Relaxed structures: Fm-3m SrS(100) on Pmc21 AlGaN2(010) [wurtzite (10-10)]

5 cells of SrS(100) on 6 of AlGaN2(010), with [001] along [100]; the film is strained by +4.3% and +1.3% in the plane and −0.8% along its normal. The learned potential PET-MAD placed the film on the substrate, for up to three pairs of terminations. DFT then relaxed up to 6 Å on each side of the interface, with the rest of the substrate held and the rest of the film rigid, and the same atoms of each slab alone.

The interface (48 Al, 48 Ga, 96 N, 30 S and 30 Sr atoms), relaxed in r2SCAN+rVV10:
252
Lattice="-6.2829 0 0 -3.1415 -15.2632 0 0 0 50.4" pbc="T T F"
N -6.283 -13.299 6.513
N -3.141 -13.299 6.513
N -6.283 -8.211 6.513
N -3.141 -8.211 6.513
N -6.283 -3.123 6.513
N -3.141 -3.123 6.513
Ga -6.283 -15.093 6.727
Ga -3.142 -15.093 6.727
Ga -6.283 -10.006 6.727
Ga -3.142 -10.006 6.727
Ga -6.283 -4.918 6.727
Ga -3.142 -4.918 6.727
Al -7.853 -12.732 7.276
Al -4.711 -12.732 7.276
Al -7.853 -7.644 7.276
Al -4.711 -7.644 7.276
Al -4.711 -2.557 7.276
Al -1.57 -2.557 7.276
N -7.853 -10.841 7.382
N -4.712 -10.841 7.382
N -4.712 -5.753 7.382
N -1.57 -5.753 7.382
N -4.712 -0.666 7.382
N -1.57 -0.666 7.382
N -7.854 -13.368 9.117
N -4.713 -13.368 9.117
N -7.854 -8.281 9.117
N -4.713 -8.281 9.117
N -4.713 -3.193 9.117
N -1.571 -3.193 9.117
Al -7.854 -15.251 9.201
Al -4.712 -15.251 9.201
Al -7.854 -10.164 9.201
Al -4.712 -10.164 9.201
Al -4.712 -5.076 9.201
Al -1.571 -5.076 9.201
Ga -6.283 -12.733 10.045
Ga -3.142 -12.733 10.045
N -6.283 -10.764 10.027
N -3.142 -10.764 10.027
Ga -6.283 -7.645 10.045
Ga -3.142 -7.645 10.045
N -6.283 -5.677 10.027
N -3.142 -5.677 10.027
Ga -6.283 -2.558 10.045
Ga -3.142 -2.558 10.045
N -6.283 -0.589 10.027
N -3.142 -0.589 10.027
Ga -6.283 -15.261 11.885
Ga -3.142 -15.261 11.885
N -6.283 -13.3 11.914
N -3.142 -13.3 11.914
Ga -6.283 -10.173 11.885
Ga -3.142 -10.173 11.885
N -6.283 -8.212 11.914
N -3.142 -8.212 11.914
Ga -6.283 -5.086 11.885
Ga -3.142 -5.086 11.885
N -6.283 -3.124 11.914
N -3.142 -3.124 11.914
Al -7.854 -12.719 12.786
Al -4.712 -12.719 12.786
N -7.854 -10.831 12.823
N -4.712 -10.831 12.823
Al -4.712 -7.631 12.786
Al -1.571 -7.631 12.786
N -4.712 -5.743 12.823
N -1.571 -5.743 12.823
Al -4.712 -2.544 12.786
Al -1.571 -2.544 12.786
N -4.712 -0.655 12.823
N -1.571 -0.655 12.823
N -7.854 -13.374 14.551
N -4.712 -13.374 14.551
Al -7.854 -10.175 14.588
Al -4.712 -10.175 14.588
N -7.854 -8.287 14.551
N -4.712 -8.287 14.551
Al -4.712 -5.088 14.588
Al -1.571 -5.088 14.588
N -4.712 -3.199 14.551
N -1.571 -3.199 14.551
Al -4.712 0 14.588
Al -1.571 0 14.588
Ga -6.283 -12.717 15.489
Ga -3.142 -12.717 15.489
N -6.283 -10.756 15.46
N -3.142 -10.756 15.46
Ga -6.283 -7.629 15.489
Ga -3.142 -7.629 15.489
N -6.283 -5.668 15.46
N -3.142 -5.668 15.46
Ga -6.283 -2.542 15.489
Ga -3.142 -2.542 15.489
N -6.283 -0.58 15.46
N -3.142 -0.58 15.46
Ga -6.283 -15.261 17.32
Ga -3.142 -15.261 17.32
N -6.283 -13.3 17.349
N -3.142 -13.3 17.349
Ga -6.283 -10.173 17.32
Ga -3.142 -10.173 17.32
N -6.283 -8.212 17.349
N -3.142 -8.212 17.349
Ga -6.283 -5.086 17.32
Ga -3.142 -5.086 17.32
N -6.283 -3.124 17.349
N -3.142 -3.124 17.349
Al -7.854 -12.719 18.221
Al -4.712 -12.719 18.221
Al -4.712 -7.631 18.221
Al -1.571 -7.631 18.221
Al -4.712 -2.544 18.221
Al -1.571 -2.544 18.221
N -7.854 -10.831 18.258
N -4.712 -10.831 18.258
N -4.712 -5.743 18.258
N -1.571 -5.743 18.258
N -4.712 -0.655 18.258
N -1.571 -0.655 18.258
N -7.854 -13.374 19.986
N -4.712 -13.374 19.986
Al -7.854 -10.175 20.023
Al -4.712 -10.175 20.023
N -7.854 -8.287 19.986
N -4.712 -8.287 19.986
Al -4.712 -5.088 20.023
Al -1.571 -5.088 20.023
N -4.712 -3.199 19.986
N -1.571 -3.199 19.986
Al -4.712 0 20.023
Al -1.571 0 20.023
Ga -6.283 -12.717 20.924
Ga -3.142 -12.717 20.924
N -6.283 -10.756 20.895
N -3.142 -10.756 20.895
Ga -6.283 -7.629 20.924
Ga -3.142 -7.629 20.924
N -6.283 -5.668 20.895
N -3.142 -5.668 20.895
Ga -6.283 -2.542 20.924
Ga -3.142 -2.542 20.924
N -6.283 -0.58 20.895
N -3.142 -0.58 20.895
Ga -6.283 -5.091 22.737
Ga -6.283 -0.004 22.748
N -6.282 -13.305 22.815
N -3.141 -13.309 22.767
Ga -6.283 -10.2 22.757
Ga -3.141 -10.174 22.767
N -6.283 -8.24 22.764
N -3.141 -8.208 22.799
Ga -3.141 -5.098 22.779
N -6.283 -3.134 22.76
N -3.141 -3.12 22.812
Ga -3.141 -0.014 22.774
Al -7.885 -12.716 23.635
Al -4.68 -12.716 23.636
Al -7.822 -7.622 23.618
Al -4.743 -7.622 23.617
Al -4.748 -2.532 23.626
Al -1.534 -2.532 23.627
N -7.853 -10.833 23.689
N -4.712 -10.833 23.689
N -4.739 -5.74 23.666
N -1.543 -5.739 23.667
N -4.731 -0.645 23.685
N -1.551 -0.645 23.686
N -7.814 -8.303 25.423
N -4.75 -8.304 25.42
N -4.788 -3.226 25.433
N -1.494 -3.225 25.436
N -7.932 -13.381 25.462
N -4.632 -13.38 25.463
Al -7.843 -10.193 25.504
Al -4.721 -10.193 25.505
Al -4.763 -5.125 25.497
Al -1.519 -5.126 25.5
Al -4.745 -0.027 25.516
Al -1.536 -0.026 25.518
Ga -3.142 -7.452 25.943
Ga -3.141 -2.45 25.892
Ga -6.282 -12.665 25.961
N -3.142 -5.665 26.115
N -3.141 -0.671 26.173
N -6.282 -10.869 26.318
N -3.141 -10.612 26.309
Ga -3.139 -12.481 26.409
Ga -6.281 -7.628 26.378
N -6.282 -5.738 26.391
Ga -6.281 -2.439 26.416
N -6.282 -0.557 26.383
S -6.268 -8.647 28.707
Sr -3.125 -9.008 28.831
S -6.267 -2.807 28.829
Sr -3.124 -15.098 28.9
S -3.126 -12.197 28.915
Sr -6.266 -11.827 28.999
Sr -6.265 -5.722 28.983
S -6.264 -14.809 29.146
Sr -3.123 -2.758 29.109
S -3.121 -5.836 29.236
S -3.125 -8.97 31.872
Sr -6.266 -8.799 31.928
S -3.124 -15.026 31.999
Sr -6.265 -14.934 31.98
Sr -3.124 -11.993 31.957
S -6.266 -11.818 31.957
Sr -3.124 -5.856 32.019
S -6.265 -5.791 32.031
Sr -6.266 -2.765 32.006
S -3.124 -2.743 31.986
S -6.266 -14.973 34.961
Sr -3.124 -14.973 34.961
Sr -6.266 -11.921 34.961
S -3.124 -11.921 34.961
S -6.266 -8.868 34.961
Sr -3.124 -8.868 34.961
Sr -6.266 -5.816 34.961
S -3.124 -5.816 34.961
S -6.266 -2.763 34.961
Sr -3.124 -2.763 34.961
Sr -6.266 -14.973 37.95
S -3.124 -14.973 37.95
S -6.266 -11.921 37.95
Sr -3.124 -11.921 37.95
Sr -6.266 -8.868 37.95
S -3.124 -8.868 37.95
S -6.266 -5.816 37.95
Sr -3.124 -5.816 37.95
Sr -6.266 -2.763 37.95
S -3.124 -2.763 37.95
S -6.266 -14.971 40.934
Sr -3.116 -14.97 40.946
Sr -6.258 -11.917 40.946
S -3.124 -11.918 40.934
S -6.266 -8.866 40.934
Sr -3.116 -8.864 40.946
Sr -6.258 -5.812 40.946
S -3.124 -5.813 40.934
S -6.266 -2.76 40.934
Sr -3.116 -2.759 40.946
Sr -6.265 -14.973 43.857
S -3.123 -14.972 43.908
S -6.264 -11.919 43.908
Sr -3.123 -11.92 43.857
Sr -6.265 -8.867 43.857
S -3.123 -8.867 43.908
S -6.264 -5.814 43.908
Sr -3.123 -5.815 43.857
Sr -6.265 -2.762 43.857
S -3.123 -2.761 43.908

The strained slab of Fm-3m SrS(100) alone (30 S and 30 Sr atoms), relaxed in r2SCAN+rVV10:
60
Lattice="-6.2829 0 0 -3.1415 -15.2632 0 0 0 28" pbc="T T F"
S -6.261 -14.974 6.546
S -3.119 -11.922 6.546
S -6.262 -8.87 6.546
S -3.12 -5.816 6.545
S -6.26 -2.764 6.547
Sr -3.119 -14.975 6.598
Sr -6.262 -11.922 6.598
Sr -3.118 -8.87 6.598
Sr -6.261 -5.816 6.598
Sr -3.123 -2.765 6.598
Sr -6.261 -14.974 9.508
S -3.122 -14.974 9.524
S -6.263 -11.921 9.524
Sr -3.119 -11.922 9.508
Sr -6.261 -8.869 9.508
S -3.121 -8.868 9.524
S -6.262 -5.816 9.524
Sr -3.121 -5.817 9.507
Sr -6.262 -2.764 9.509
S -3.121 -2.763 9.524
S -6.263 -14.975 12.508
Sr -3.122 -14.975 12.508
Sr -6.263 -11.922 12.508
S -3.122 -11.922 12.508
S -6.263 -8.869 12.508
Sr -3.122 -8.869 12.508
Sr -6.263 -5.817 12.508
S -3.122 -5.817 12.508
S -6.263 -2.764 12.508
Sr -3.122 -2.764 12.508
Sr -6.263 -14.975 15.496
S -3.122 -14.975 15.496
S -6.263 -11.922 15.496
Sr -3.122 -11.922 15.496
Sr -6.263 -8.869 15.496
S -3.122 -8.869 15.496
S -6.263 -5.817 15.496
Sr -3.122 -5.817 15.496
Sr -6.263 -2.764 15.496
S -3.122 -2.764 15.496
S -6.263 -14.972 18.48
Sr -3.114 -14.971 18.493
Sr -6.256 -11.918 18.493
S -3.122 -11.919 18.48
S -6.263 -8.867 18.48
Sr -3.114 -8.866 18.493
Sr -6.256 -5.813 18.493
S -3.122 -5.814 18.48
S -6.263 -2.761 18.48
Sr -3.114 -2.76 18.493
Sr -6.262 -14.974 21.403
Sr -3.121 -11.921 21.403
Sr -6.262 -8.869 21.403
Sr -3.121 -5.816 21.403
Sr -6.262 -2.763 21.403
S -3.121 -14.973 21.455
S -6.262 -11.921 21.455
S -3.121 -8.868 21.455
S -6.262 -5.815 21.455
S -3.121 -2.763 21.455
